Relaxed structures from a DFT study of the asymmetric 24.7° tilt grain boundary about [110], (-6 6 5)/(-7 7 1) in CsCl-type RuAl

They can include metastable forms and reference structures, such as a clean host or a free molecule. Learned potentials proposed many of the starting structures, and made any amorphous part.

A form of the boundary (159 Al and 159 Ru atoms), relaxed in r2SCAN:
318
Lattice="4.2186 0 0.0003 2.1093 20.881 0.0136 -0.0088 -1.2361 48.554" pbc="T T T"
Al 0 0 0
Ru 2.109 8.606 0.156
Al 4.218 17.224 0.308
Ru 4.219 4.946 0.46
Al 2.109 13.569 0.592
Ru 2.109 1.294 0.757
Al 4.218 9.9 0.91
Ru 2.109 18.518 1.059
Al 2.109 6.24 1.216
Ru 4.218 14.861 1.36
Al 4.218 2.584 1.518
Ru 2.109 11.199 1.648
Al 4.218 19.809 1.814
Ru 4.218 7.528 1.977
Al 2.108 16.158 2.117
Ru 2.109 3.875 2.27
Al 4.218 12.489 2.405
Ru 4.218 0.222 2.573
Al 2.108 8.826 2.713
Ru 4.217 17.446 2.885
Al 4.218 5.163 3.039
Ru 2.108 13.791 3.159
Al 2.108 1.51 3.335
Ru 4.217 10.116 3.466
Al 2.108 18.741 3.628
Ru 2.108 6.461 3.792
Al 4.217 15.084 3.931
Ru 4.217 2.797 4.092
Al 2.108 11.413 4.19
Ru 4.217 20.024 4.385
Al 4.217 7.747 4.551
Ru 2.108 16.382 4.695
Al 2.108 4.091 4.827
Ru 4.217 12.711 4.963
Al 4.217 0.432 5.148
Ru 2.108 9.039 5.273
Al 4.217 17.667 5.482
Ru 4.217 5.387 5.618
Al 2.108 14.019 5.713
Ru 2.108 1.724 5.912
Al 4.217 10.323 6.022
Ru 2.108 18.947 6.198
Al 2.108 6.689 6.395
Ru 4.217 15.308 6.502
Al 4.217 3.021 6.674
Ru 2.107 11.645 6.722
Al 4.217 20.222 6.947
Ru 4.217 7.959 7.126
Al 2.108 16.614 7.312
Ru 2.108 4.307 7.382
Al 4.217 12.932 7.525
Ru 4.217 0.664 7.718
Al 2.108 9.255 7.828
Ru 4.217 17.86 8.083
Al 4.217 5.613 8.239
Ru 2.108 14.247 8.266
Al 2.108 1.943 8.523
Ru 4.217 10.561 8.556
Al 2.108 19.166 8.743
Ru 2.108 6.904 9.008
Al 4.217 15.532 9.12
Al 2.108 11.884 9.201
Ru 4.218 3.206 9.274
Ru 4.217 20.456 9.486
Al 4.218 8.191 9.714
Al 2.109 4.47 9.804
Ru 2.108 16.817 9.972
Ru 4.217 13.178 10.16
Al 4.217 0.855 10.288
Ru 2.108 9.57 10.379
Al 2.108 14.542 10.696
Al 4.217 17.983 10.719
Ru 4.217 5.811 10.938
Al 4.217 10.755 11.047
Ru 2.107 2.174 11.323
Ru 2.107 19.28 11.313
Al 2.108 7.436 11.575
Ru 2.108 12.228 11.723
Al 4.216 3.431 11.782
Al 4.217 20.517 11.839
Ru 2.106 5.039 12.203
Ru 4.217 15.55 12.203
Ru 4.217 8.581 12.439
Al 2.108 10.094 12.747
Ru 4.217 12.804 12.804
Al 2.107 17.092 12.892
Al 2.107 14.286 13.205
Ru 4.216 18.459 13.3
Al 2.107 19.932 13.733
Ru 2.106 0.599 13.953
Al 4.216 1.914 14.015
Ru 2.106 3.374 13.98
Al 4.216 4.907 14.238
Ru 2.107 6.423 14.275
Al 4.216 10.65 14.714
Ru 2.107 12.189 14.65
Al 4.216 7.766 14.752
Ru 2.107 9.118 14.806
Al 4.216 13.786 15.116
Ru 2.107 15.358 15.246
Al 4.216 16.785 15.267
Ru 2.107 18.137 15.478
Al 4.216 19.62 15.704
Ru 4.216 0.249 15.947
Al 2.106 1.758 16.158
Ru 4.216 3.213 16.18
Al 2.107 4.662 16.326
Ru 4.216 6.095 16.504
Al 2.107 7.565 16.768
Ru 4.216 9.112 16.829
Al 2.107 10.606 16.871
Ru 4.216 12.042 16.946
Al 2.106 13.517 17.105
Ru 4.216 15.046 17.268
Al 2.107 16.524 17.535
Ru 4.216 17.968 17.641
Al 2.107 19.411 17.801
Ru 2.107 0.012 18.004
Al 4.216 1.524 18.166
Ru 2.106 3.001 18.325
Al 4.216 4.444 18.471
Ru 2.107 5.906 18.62
Al 4.216 7.401 18.753
Ru 2.107 8.911 18.905
Al 4.216 10.404 19.009
Ru 2.107 11.86 19.113
Al 4.216 13.326 19.222
Ru 2.106 14.785 19.41
Al 4.216 16.262 19.577
Ru 2.107 17.753 19.769
Al 4.216 19.211 19.922
Ru 4.216 -0.186 20.084
Al 2.107 1.299 20.244
Ru 4.216 2.769 20.419
Al 2.107 4.247 20.58
Ru 4.216 5.729 20.714
Al 2.107 7.203 20.841
Ru 4.216 8.691 20.983
Al 2.107 10.183 21.122
Ru 4.216 11.647 21.245
Al 2.107 13.105 21.383
Ru 4.216 14.575 21.527
Al 2.107 16.044 21.684
Ru 4.216 17.524 21.853
Al 2.107 19.011 22.026
Ru 2.107 -0.391 22.178
Al 4.216 1.084 22.349
Ru 2.107 2.559 22.511
Al 4.216 4.043 22.663
Ru 2.107 5.522 22.812
Al 4.216 6.996 22.948
Ru 2.107 8.474 23.081
Al 4.216 9.954 23.222
Ru 2.107 11.422 23.367
Al 4.216 12.891 23.5
Ru 2.107 14.367 23.641
Al 4.216 15.838 23.794
Ru 2.106 17.317 23.95
Al 4.216 18.801 24.11
Ru -0.003 -0.602 24.277
Al 2.107 0.875 24.445
Ru 4.216 2.359 24.605
Al 2.107 3.838 24.761
Ru 4.216 5.309 24.913
Al 2.107 6.785 25.055
Ru 4.216 8.255 25.188
Al 2.107 9.723 25.333
Ru 4.216 11.202 25.474
Al 2.107 12.68 25.607
Ru 4.216 14.154 25.742
Al 2.106 15.633 25.892
Ru 4.216 17.117 26.044
Al 2.106 18.592 26.206
Ru 4.216 20.067 26.377
Al 4.216 0.666 26.529
Ru 2.107 2.153 26.702
Al 4.216 3.632 26.871
Ru 2.106 5.101 27.028
Al 4.216 6.571 27.172
Ru 2.107 8.029 27.31
Al 4.216 9.493 27.433
Ru 2.107 10.986 27.572
Al 4.216 12.473 27.714
Ru 2.107 13.948 27.84
Al 4.216 15.429 27.975
Ru 2.107 16.908 28.136
Al 4.216 18.377 28.31
Ru 2.106 19.862 28.471
Al 2.107 0.465 28.633
Ru 4.216 1.923 28.786
Al 2.107 3.414 28.978
Ru 4.216 4.891 29.145
Al 2.107 6.35 29.332
Ru 4.216 7.816 29.442
Al 2.106 9.272 29.546
Ru 4.215 10.765 29.649
Al 2.106 12.275 29.802
Ru 4.216 13.77 29.935
Al 2.107 15.232 30.084
Ru 4.216 16.675 30.23
Al 2.107 18.152 30.389
Ru 4.216 19.664 30.551
Al 4.216 0.266 30.754
Ru 2.107 1.708 30.914
Al 4.216 3.152 31.019
Ru 2.107 4.63 31.287
Al 4.216 6.159 31.45
Ru 2.107 7.634 31.609
Al 4.216 9.071 31.683
Ru 2.107 10.564 31.726
Al 4.216 12.111 31.786
Ru 2.107 13.581 32.051
Al 4.216 15.014 32.229
Ru 2.107 16.463 32.374
Al 4.216 17.918 32.397
Ru 2.107 19.427 32.608
Al 2.107 0.056 32.851
Ru 4.216 1.539 33.077
Al 2.107 2.892 33.288
Ru 4.216 4.318 33.309
Al 2.107 5.89 33.439
Ru 4.216 10.559 33.749
Al 2.107 9.027 33.841
Al 2.107 11.91 33.803
Ru 4.216 7.487 33.904
Ru 4.216 13.253 34.28
Al 2.107 14.769 34.317
Al 2.107 17.762 34.54
Ru 4.216 16.302 34.575
Ru 4.216 19.077 34.602
Al 4.216 -0.256 34.821
Ru 2.106 1.218 35.254
Al 4.216 5.39 35.35
Al 4.216 2.585 35.663
Ru 2.106 6.873 35.751
Al 4.215 9.583 35.808
Ru 2.106 11.096 36.115
Ru 2.106 4.127 36.352
Ru 4.217 14.637 36.352
Al 2.106 -0.841 36.716
Ru 4.215 7.449 36.831
Al 2.107 16.245 36.773
Al 4.215 12.241 36.98
Ru 4.215 0.396 37.242
Ru 4.216 17.502 37.232
Al 2.106 8.921 37.508
Ru 2.106 13.865 37.617
Al 2.106 1.693 37.835
Al 4.215 5.134 37.859
Ru 4.215 10.106 38.176
Al 2.106 18.822 38.267
Ru 2.106 6.498 38.395
Ru 4.215 2.859 38.583
Al 2.105 11.485 38.84
Al 4.214 15.206 38.751
Ru 2.106 -0.78 39.069
Ru 2.105 16.471 39.281
Al 2.105 4.145 39.434
Al 4.215 7.793 39.354
Ru 4.214 12.772 39.547
Al 4.215 0.51 39.812
Ru 2.106 9.115 39.998
Al 4.214 17.733 40.032
Ru 4.215 5.429 40.289
Al 2.105 14.063 40.316
Ru 2.106 1.816 40.472
Al 4.215 10.421 40.727
Ru 2.106 19.012 40.837
Al 2.106 6.744 41.03
Al 4.215 3.062 41.243
Ru 4.215 15.369 41.173
Ru 2.105 11.717 41.429
Al 2.105 -0.546 41.608
Ru 4.215 8.032 41.833
Al 2.106 16.656 41.881
Ru 2.106 4.368 42.053
Al 4.215 12.987 42.16
Ru 4.215 0.729 42.357
Al 2.106 9.353 42.533
Ru 4.215 17.952 42.643
Al 4.215 5.657 42.842
Ru 2.105 14.29 42.937
Al 2.106 2.009 43.073
Ru 4.215 10.637 43.282
Al 2.106 19.244 43.407
Ru 2.106 6.965 43.592
Al 4.215 15.585 43.727
Ru 4.215 3.294 43.86
Al 2.105 11.929 44.004
Ru 2.106 -0.348 44.17
Al 4.215 8.264 44.365
Ru 2.105 16.879 44.463
Al 2.105 4.592 44.624
Ru 4.215 13.215 44.762
Al 4.215 0.936 44.927
Ru 2.105 9.561 45.089
Al 4.215 18.166 45.22
Ru 4.215 5.885 45.396
Al 2.105 14.513 45.516
Ru 2.106 2.23 45.67
Al 4.215 10.85 45.842
Ru 2.105 19.454 45.982
Al 2.105 7.187 46.15
Ru 4.214 15.801 46.285
Al 4.215 3.518 46.437
Ru 2.105 12.148 46.578
Al 2.105 -0.133 46.741
Ru 4.214 8.478 46.907
Al 2.105 17.092 47.037
Ru 2.105 4.815 47.195
Al 4.214 13.436 47.339
Ru 4.214 1.158 47.496
Al 2.104 9.776 47.645
Ru 4.214 18.382 47.798
Al 4.214 6.107 47.963
Ru 2.104 14.73 48.095
Al 2.104 2.452 48.247
Ru 4.213 11.07 48.399
